Relaxed structures from a DFT study of an O vacancy near the interface of amorphous HfO2 on amorphous InGaZn4O7

They can include metastable forms and reference structures, such as a clean host or a free molecule. Learned potentials proposed many of the starting structures, and made any amorphous part.

A periodic cell (Ga22Hf80In22O313Zn88, charge +2), relaxed in HSE06:
525
Lattice="11 11 0 -11 11 0 0 0 26.5684" pbc="T T T"
O -6.615 8.597 0.143
O 4.374 8.563 0.174
O -0.038 18.088 0.531
O -0.07 7.115 0.591
O 2.944 17.476 0.641
In 1.475 2.47 0.841
O 2.863 6.441 0.775
O -1.303 9.528 0.849
In 1.492 13.493 0.827
O -4.212 8.929 0.916
O 6.769 8.918 0.93
O -1.273 20.45 0.892
Zn 0.182 10.777 1.037
Zn 0.179 21.731 1.03
Zn -3.622 7.058 1.112
Zn -3.647 18.057 1.084
O -4.81 5.517 1.322
O -4.803 16.498 1.318
O 1.148 4.423 1.419
Zn -8.147 8.364 1.43
Zn 5.934 12.743 1.399
Zn -5.13 12.771 1.424
O 1.301 15.449 1.439
Zn 2.863 8.349 1.49
O 5.178 10.931 1.52
O 1.853 9.933 1.555
O -9.146 9.952 1.639
In -3.044 10.507 1.56
In 7.992 10.459 1.564
O -5.856 10.947 1.553
Zn 4.433 17.024 1.922
O -0.124 1.538 1.99
Zn 4.48 5.971 2.002
O -0.117 12.557 2.007
Zn -0.9 8.021 2.129
Zn 3.339 11.041 2.153
Zn -0.794 18.871 2.167
Zn -7.674 11.053 2.258
O -3.193 12.405 2.323
O 7.849 12.368 2.311
O 2.654 12.841 2.442
Zn -5.449 9.096 2.477
Zn 5.525 9.103 2.519
O -8.402 12.912 2.551
O -5.635 14.233 2.57
O 5.471 14.158 2.602
O -2.079 4.071 2.708
Zn -4.059 4.352 2.712
O -2.091 15.063 2.689
Zn -4.067 15.306 2.702
Ga -1.676 2.311 2.766
Zn 1.661 5.538 2.788
O -2.49 7.143 2.81
Ga -1.679 13.305 2.768
O -2.53 18.171 2.76
O 4.254 7.709 2.924
O -6.766 7.787 2.878
Zn 1.526 16.141 3.177
O 3.405 5.302 3.627
O -3.929 9.871 3.578
O 7.074 9.899 3.579
O 3.511 16.367 3.554
Zn 0.976 1.71 3.671
Zn 1.016 12.803 3.693
In 3.781 14.169 3.703
O 0.153 17.472 3.651
In -7.213 14.145 3.833
O -0.697 9.077 3.9
O 0.3 6.259 3.957
O 4.026 10.538 4.004
O -0.746 20.123 3.993
O -7.028 10.604 4.118
In -1.907 16.634 4.109
In -1.884 5.578 4.182
Zn 8.204 8.533 4.296
Zn -2.768 8.567 4.407
Zn -5.176 11.14 4.417
Zn 5.816 11.194 4.396
O 1.762 14.484 4.388
O -0.951 1.853 4.488
O 2.214 8.346 4.549
O -1.007 12.817 4.497
O -3.868 4.849 4.642
O -3.875 15.872 4.617
Ga 3.672 17.977 4.576
Ga 3.634 6.997 4.671
Zn -0.824 10.878 4.724
O 2.223 19.294 4.654
Ga 0.45 7.921 4.8
Zn 10.208 10.9 4.792
Ga 0.425 18.902 4.782
O -5.835 13.032 5.025
O 5.042 13.044 5.046
O 1.906 3.11 5.061
O 1.296 11.263 5.086
Ga -8.281 9.989 5.235
Ga 2.77 10.01 5.164
O -9.73 11.235 5.164
Zn -4.515 14.34 5.511
Zn 6.393 14.332 5.495
Zn 1.072 4.966 5.572
O -2.601 7.091 5.661
O -5.916 7.372 5.704
O 5.113 7.368 5.705
O -2.64 18.172 5.656
O -0.92 15.905 5.846
Zn 1.082 15.614 5.861
O -0.833 4.739 5.959
Zn -4.442 6.11 6.105
O -2.066 10.348 6.104
Zn -1.379 13.997 6.102
O 2.486 16.965 6.13
Zn -4.43 17.127 6.09
Zn -1.358 2.855 6.214
O 2.504 6.139 6.156
Ga 1.576 1.742 6.289
O 9.169 10.647 6.376
O -4.956 10.782 6.417
O 6.066 10.813 6.374
O 0.146 7.898 6.607
Ga 1.223 12.314 6.638
O 0.216 18.85 6.627
O -3.172 13.369 6.741
Zn -5.641 8.928 6.823
Zn 5.348 8.944 6.824
Zn -6.157 12.342 6.786
Zn 4.725 12.29 6.789
O 7.768 13.412 6.772
O 3.302 9.476 6.89
Ga -3.263 11.453 6.947
O 0.522 13.968 6.917
O -5.621 15.459 6.881
O 5.394 15.499 6.894
O -7.844 9.413 6.995
Ga 7.688 11.511 7
O -8.011 12.139 7.249
In -1.514 17.511 7.312
Zn 2.157 18.582 7.282
O 0.213 2.155 7.421
In -1.5 6.542 7.37
Zn -0.763 9.549 7.38
O 2.89 12.093 7.381
Zn -0.758 20.443 7.389
Zn 3.753 5.33 7.457
Zn 3.73 16.248 7.483
Zn 2.061 7.728 7.558
O 0.099 11.317 7.699
O -3.358 5.561 7.994
O -3.377 16.556 7.968
O -4.741 8.339 8.44
O 6.271 8.346 8.439
Ga -8.356 10.657 8.401
In 6.605 14.683 8.434
O -10.229 10.227 8.472
Ga 2.702 10.481 8.497
O -5.728 13.048 8.549
O 5.235 13.056 8.519
In -4.408 14.708 8.46
Zn 0.627 3.872 8.719
O -0.286 5.57 8.748
O -1.618 8.39 8.741
Zn 0.646 14.896 8.709
O -0.324 16.558 8.711
O 3.384 17.961 8.733
O 2.585 4.201 8.836
O 3.503 6.908 8.754
O -3.305 11.252 8.757
O 7.598 11.27 8.787
O -1.64 19.373 8.781
O 1.461 9.147 8.854
O 2.614 15.183 8.904
Ga 0.273 1.068 9.227
Zn 3.333 13.391 9.214
Zn -7.604 13.487 9.243
Ga 0.261 11.952 9.432
In -4.235 6.513 9.631
O -6.916 10.276 9.596
Zn -5.265 11.517 9.619
In -4.23 17.539 9.603
Zn -6.444 8.344 9.663
Zn 4.573 8.338 9.698
O 4.202 10.277 9.653
Zn 5.742 11.595 9.685
O -8.909 12.03 9.738
In -3.29 9.371 9.841
In 7.666 9.399 9.84
O 2.065 11.838 9.812
O -0.315 13.619 9.803
O -0.343 2.675 9.874
O -5.635 15.981 10.035
O 5.335 15.994 10.029
In -0.094 8.97 10.272
O 10.024 11.142 10.281
In -0.16 20.207 10.283
In 3.296 5.599 10.407
O -0.882 10.914 10.362
Zn -2.742 12.409 10.428
Zn 8.325 12.421 10.41
O -3.598 14.206 10.415
O 7.368 14.178 10.406
In 3.282 16.611 10.401
Ga -0.667 17.087 10.411
Ga -0.684 5.942 10.484
O 0.598 18.367 10.78
O -2.532 6.133 10.876
O -4.761 8.082 10.928
O 6.261 8.083 10.947
O -2.512 17.212 10.85
O 0.547 7.177 11.037
O -4.09 11.053 11.095
O -6.897 13.203 11.078
O 4.07 13.171 11.057
O 6.949 11.085 11.15
Zn -5.392 14.444 11.393
Zn 5.564 14.437 11.359
O -7.261 7.396 11.524
O -2.008 8.912 11.497
O 9.002 9.002 11.492
In -7.684 11.118 11.518
Zn -2.524 4.285 11.644
O 3.758 7.381 11.558
In 3.334 11.065 11.556
Zn -2.486 15.374 11.601
Zn -0.23 13.719 11.747
O -0.464 15.699 11.652
Zn -0.216 2.65 11.784
O -0.512 4.611 11.756
O -9.47 9.977 11.8
O 1.584 9.946 11.968
Zn 2.011 19.109 12.032
O 2.449 4.775 12.137
Zn 2.041 8.079 12.112
O 2.44 15.784 12.144
Zn -1.52 10.685 12.231
Zn 9.379 10.767 12.248
O -1.896 12.663 12.276
O 9.08 12.709 12.35
Zn 2.763 2.782 12.418
Zn 2.757 13.768 12.409
Zn -2.708 7.427 12.523
Zn -2.718 18.488 12.504
Ga -5.831 8.068 12.569
Ga 5.181 8.063 12.592
O -6.282 9.868 12.568
O 4.75 9.86 12.625
Zn -4.609 10.864 12.946
O 1.053 1.918 12.993
Zn 6.407 10.877 12.982
O 1.024 12.96 12.963
Zn 0.576 5.531 13.106
Zn 0.624 16.495 13.087
O 5.16 15.048 13.193
O -5.832 15.066 13.211
O -4.479 7.059 13.399
O 6.538 7.069 13.408
O -7.284 12.028 13.451
O 3.707 12.022 13.47
O -2.773 15.162 13.516
O -2.797 4.171 13.57
O 1.423 18.227 13.636
O 1.455 7.198 13.722
Zn 1.06 10.932 13.709
Zn -9.976 10.956 13.691
Zn 3.509 5.047 13.806
O -4.437 12.681 13.798
Ga -2.707 13.335 13.844
Zn 3.52 16.032 13.801
O -1.437 6.714 13.878
O -0.789 10.028 13.88
O 6.558 12.679 13.861
Ga 8.277 13.352 13.921
Zn -4.461 16.143 13.946
O -1.463 17.735 13.853
O -0.799 21.055 13.86
Zn -4.489 5.136 13.962
Zn -0.239 8.175 14.301
O -3.836 9.625 14.266
O 7.185 9.62 14.284
Zn -0.261 19.188 14.275
O 2.947 3.23 14.44
O 2.932 14.227 14.434
O -6.507 8.195 14.584
O 4.502 8.177 14.624
Zn -6.941 10.327 14.561
Zn 4.072 10.317 14.594
O -0.054 15.35 14.619
O -0.057 4.337 14.661
Hf -6.18 13.27 14.697
Hf 4.804 13.262 14.712
O -8.825 9.788 14.841
O 2.205 9.776 14.916
Hf 1.116 2.739 15.017
Hf 1.101 13.734 14.997
O -1.679 12.582 15.168
O 9.323 12.579 15.218
Hf -1.718 16.327 15.328
Hf 2.555 18.769 15.346
Hf -1.723 5.314 15.352
Hf 2.575 7.758 15.413
Hf -2.259 10.361 15.363
Hf 8.753 10.36 15.386
O 3.056 5.795 15.524
Hf -4.49 7.88 15.494
Hf 6.52 7.879 15.509
O 3.033 16.809 15.494
O -3.734 5.938 15.611
O -10.032 11.9 15.609
O 0.967 11.888 15.58
O -3.73 16.935 15.603
O -6.23 11.709 15.999
O 4.765 11.711 16.024
O 5.054 14.82 16.049
O 0.631 7.965 16.121
O -2.539 8.383 16.097
O -5.929 14.8 16.064
O 0.627 18.941 16.076
O -2.529 19.381 16.116
O -2.813 3.802 16.232
O -2.8 14.81 16.207
O -3.457 11.497 16.538
O -0.756 10.027 16.611
O 7.547 11.479 16.563
O -0.731 21.013 16.613
O 1.816 3.339 16.834
O 1.796 14.347 16.816
O -5.161 9.13 16.95
Hf -9.68 10.306 16.858
Hf 1.304 10.305 16.864
O -5.633 6.592 16.989
O 5.387 6.588 17.008
O 5.839 9.127 16.965
O -1.19 6.059 17.149
O -8.093 8.776 17.118
O -1.183 17.051 17.124
Hf 3.368 4.653 17.2
O 2.897 8.768 17.192
Hf -2.262 13.114 17.199
Hf 8.733 13.106 17.232
Hf 3.348 15.666 17.181
Hf -4.423 4.732 17.367
Hf -0.913 8.07 17.447
Hf -4.408 15.734 17.363
Hf -0.887 19.051 17.448
Hf -5.153 11.085 17.651
Hf 5.845 11.081 17.668
O -0.763 3.522 18.056
O -9.063 11.718 18.079
O 1.929 11.728 18.065
O -0.766 14.53 18.052
Hf -6.534 7.936 18.158
Hf 4.481 7.931 18.183
O -0.864 1.039 18.308
O -0.869 12.052 18.29
O -3.764 13.863 18.303
O 7.217 13.859 18.317
O 3.001 6.254 18.397
O 2.985 17.262 18.38
Hf 0.893 2.314 18.52
Hf 0.884 13.32 18.518
O -6.106 15.273 18.525
O 4.871 15.274 18.509
O 0.321 9.403 18.627
O 0.377 20.366 18.605
O -3.344 5.809 18.743
O -3.327 16.817 18.738
O -2.255 8.659 18.915
O -6.28 9.887 18.934
O -2.23 19.651 18.921
O 4.747 9.874 18.968
O -3.529 11.263 19.005
O 7.468 11.268 19.021
O 2.321 3.815 19.216
Hf -1.473 5.102 19.192
O -5.912 12.491 19.204
O 5.08 12.48 19.214
O 2.311 14.816 19.202
Hf -1.458 16.109 19.191
O 0.289 17.84 19.341
O 0.324 6.88 19.369
Hf -1.656 10.608 19.554
Hf 9.332 10.603 19.564
O -5.387 7.442 19.826
O 5.612 7.419 19.85
Hf 1.836 5.679 20.129
Hf -6.819 14.226 20.103
Hf 4.173 14.219 20.09
Hf 1.823 16.667 20.122
Hf -3.355 7.688 20.294
Hf 7.65 7.68 20.294
Hf -3.812 12.97 20.291
Hf 7.179 12.967 20.312
O -2.366 3.612 20.362
Hf 1.042 8.756 20.368
O -2.366 14.615 20.369
Hf 1.049 19.752 20.367
O 0.615 1.998 20.519
O -8.616 10.292 20.548
O 2.379 10.304 20.549
Hf -6.657 10.958 20.538
O 0.608 12.988 20.514
Hf 4.339 10.951 20.558
O -0.077 4.676 20.728
O 2.705 7.561 20.737
O -0.08 15.662 20.736
O 2.703 18.55 20.707
O -2.042 12.105 20.84
O -2.035 6.391 20.924
O 8.954 12.1 20.851
O -2.042 17.385 20.936
O -0.146 10.319 21.045
O -0.148 21.315 21.033
O -5.106 14.392 21.114
O 5.881 14.395 21.107
O 3.568 4.984 21.215
O -7.686 12.649 21.161
O 3.316 12.653 21.168
O 3.552 15.961 21.211
O -2.667 9.5 21.283
O 8.33 9.493 21.282
O -4.859 11.505 21.422
O 6.137 11.498 21.437
Hf -1.017 2.712 21.564
Hf -1.015 13.719 21.569
Hf -6.319 7.362 21.671
Hf 4.679 7.36 21.691
Hf -9.433 11.693 21.814
Hf 1.569 11.706 21.828
O -6.303 9.429 21.875
O 4.688 9.421 21.905
O -0.066 7.964 22.076
O -0.06 18.95 22.057
O -4.305 7.971 22.166
O 6.693 7.964 22.167
O 1.385 16.89 22.33
O 1.381 5.902 22.354
Hf -0.792 5.872 22.452
Hf -0.803 16.872 22.47
O -5.257 5.866 22.647
O 5.738 5.864 22.675
Hf -4.439 10.03 22.713
Hf 6.57 10.018 22.721
O -3.146 13.509 22.68
O 7.84 13.514 22.666
Hf -1.141 9.848 22.834
Hf -1.133 20.822 22.834
O -0.161 1.136 22.931
O -0.172 12.12 22.942
O 1.706 14.203 22.944
O 1.747 3.255 22.999
O -9.401 9.699 22.974
O 1.643 9.702 22.985
Hf -4.456 15.043 22.969
Hf 6.522 15.043 22.967
Hf 2.928 15.623 23.148
O -0.712 3.916 23.177
Hf 2.97 4.676 23.167
O -0.718 14.915 23.197
O -2.73 5.469 23.436
O 3.558 7.199 23.4
Hf 1.542 7.707 23.431
O -2.738 16.46 23.438
O 3.571 18.273 23.365
Hf 1.542 18.681 23.43
O 8.27 10.848 23.558
O -2.741 10.852 23.568
O 4.609 14.448 23.627
O -6.378 14.46 23.639
O -8.633 11.966 23.749
O -2.168 8.244 23.791
O 2.377 11.96 23.768
O -2.17 19.227 23.774
Hf -3.9 7.056 24.095
Hf -3.911 18.05 24.098
O -5.289 11.565 24.227
O 5.721 11.561 24.237
Hf 0.527 2.441 24.472
O -0.018 6.706 24.513
O -4.969 8.867 24.508
O 6.05 8.864 24.513
Hf 0.521 13.439 24.483
O -0.032 17.698 24.468
Hf -3.254 12.485 24.647
Hf 7.746 12.47 24.644
O -0.211 9.647 24.716
O -0.233 20.645 24.727
Hf -6.952 12.852 24.839
Zn -1.894 4.1 24.856
O 2.483 5.6 24.941
Hf -9.174 10.409 24.947
Hf 4.064 12.847 24.852
Zn -1.872 15.111 24.893
O 2.472 16.657 24.853
Hf 1.844 10.408 24.972
O 7.16 14.54 24.958
O -3.83 14.55 24.967
O -1.469 2.061 25.09
O -1.47 13.065 25.113
O -5.406 6.1 25.264
O 5.572 6.107 25.287
O 2.152 8.383 25.265
O 2.145 19.403 25.254
Hf 3.866 7.11 25.519
Hf -7.093 7.152 25.458
O 2.376 2.849 25.602
Hf -1.154 8.09 25.627
O 2.391 13.886 25.563
Hf -1.146 19.062 25.622
O -0.056 4.084 25.691
O -7.353 10.991 25.745
O -0.018 15.081 25.722
O 3.661 10.983 25.761
O -2.803 6.982 25.908
O -2.804 17.965 25.897
O 0.819 0.831 26.041
O 0.832 11.853 26.037
Hf 5.55 10.136 26.077
Hf -5.463 10.159 26.057
Hf 1.002 5.623 26.332
O -3.76 11.381 26.323
O 7.268 11.353 26.32
Zn -5.108 15.366 26.252
Zn 5.901 15.374 26.26
O -5.913 13.57 26.37
O 5.096 13.575 26.38
Hf 1.093 16.614 26.376
